Relaxed structures: I4/mmm In(001) on Fm-3m Cu(100)

5 cells of In(001) on 9 of Cu(100), with [2-10] along [011]; the film is strained by +2.4% and +2.4% in the plane and −4.4% along its normal. The learned potential PET-MAD placed the film on the substrate, for up to three pairs of terminations. DFT then relaxed up to 6 Å on each side of the interface, with the rest of the substrate held and the rest of the film rigid, and the same atoms of each slab alone.

The interface (Cu63In25), relaxed in r2SCAN+rVV10:
88
Lattice="7.5718 0 0 0 7.5718 0 0 0 35.84" pbc="T T F"
Cu 0 2.523 7.055
Cu 2.524 2.523 7.055
Cu 5.048 2.523 7.055
Cu 0 5.047 7.055
Cu 2.524 5.047 7.055
Cu 5.048 5.047 7.055
Cu 0 7.57 7.055
Cu 2.524 7.57 7.055
Cu 5.048 7.57 7.055
Cu 1.261 1.261 8.773
Cu 3.785 1.261 8.773
Cu 6.309 1.261 8.773
Cu 1.261 3.784 8.773
Cu 3.785 3.784 8.773
Cu 6.309 3.784 8.773
Cu 1.261 6.308 8.773
Cu 3.785 6.308 8.773
Cu 6.309 6.308 8.773
Cu 0.001 0.001 10.551
Cu 2.525 0.001 10.551
Cu 5.048 0.001 10.551
Cu 0.001 2.525 10.551
Cu 2.525 2.525 10.551
Cu 5.048 2.525 10.551
Cu 0.001 5.049 10.551
Cu 2.525 5.049 10.551
Cu 5.048 5.049 10.551
Cu 1.262 1.262 12.305
Cu 3.786 1.262 12.305
Cu 6.31 1.262 12.305
Cu 1.262 3.786 12.305
Cu 3.786 3.786 12.305
Cu 6.31 3.786 12.305
Cu 1.262 6.31 12.305
Cu 3.786 6.31 12.305
Cu 6.31 6.31 12.305
Cu 0.005 0.001 14.068
Cu 5.052 0.003 14.063
Cu 2.525 2.524 14.068
Cu 5.046 2.529 14.07
Cu 7.57 2.524 14.069
Cu 2.526 5.046 14.067
Cu 0.004 5.05 14.07
Cu 5.053 5.054 14.07
Cu 2.532 7.568 14.071
Cu 1.273 1.24 15.833
Cu 3.785 1.264 15.829
Cu 6.315 1.271 15.815
Cu 1.262 3.784 15.822
Cu 3.789 3.801 15.846
Cu 6.292 3.805 15.837
Cu 1.287 6.31 15.849
Cu 3.797 6.307 15.843
Cu 6.326 6.316 15.832
Cu 5.1 0.053 17.531
Cu 7.537 2.511 17.546
Cu 2.508 2.495 17.56
Cu 5.028 2.535 17.628
Cu 2.541 5.031 17.615
Cu 0.002 5.054 17.571
Cu 0.019 7.568 17.636
Cu 5.057 5.099 17.686
Cu 2.582 7.554 17.68
In 1.137 1.488 19.674
In 3.505 3.548 19.724
In 6.508 3.779 19.68
In 1.224 6.037 19.727
In 4.4 6.846 19.843
In 5.428 1.795 21.884
In 6.893 6.56 22.054
In 2.475 0.446 22.196
In 0.856 3.512 22.19
In 3.952 4.958 22.311
In 0.167 1.229 24.463
In 3.196 2.744 24.463
In 6.225 4.258 24.463
In 1.681 5.772 24.463
In 4.71 7.287 24.463
In 2.439 0.465 26.725
In 5.468 1.979 26.725
In 0.925 3.494 26.725
In 3.954 5.008 26.725
In 6.983 6.522 26.725
In 0.168 1.228 29.01
In 3.197 2.742 29.01
In 6.225 4.256 29.01
In 1.682 5.771 29.01
In 4.711 7.285 29.01

The strained slab of I4/mmm In(001) alone (In25), relaxed in r2SCAN+rVV10:
25
Lattice="7.5718 0 0 0 7.5718 0 0 0 22.4" pbc="T T F"
In 0.233 1.234 6.463
In 3.25 2.755 6.485
In 6.295 4.255 6.482
In 1.765 5.778 6.483
In 4.79 7.269 6.469
In 5.532 1.982 8.848
In 2.512 0.483 8.854
In 0.987 3.507 8.872
In 4.031 5.021 8.878
In 7.061 6.541 8.861
In 0.244 1.249 11.205
In 3.272 2.763 11.205
In 6.301 4.278 11.205
In 1.758 5.792 11.205
In 4.787 7.306 11.205
In 2.516 0.485 13.467
In 5.545 1.999 13.467
In 1.002 3.513 13.467
In 4.03 5.028 13.467
In 7.059 6.542 13.467
In 0.245 1.247 15.751
In 3.273 2.762 15.751
In 6.302 4.276 15.751
In 1.759 5.79 15.751
In 4.788 7.305 15.751
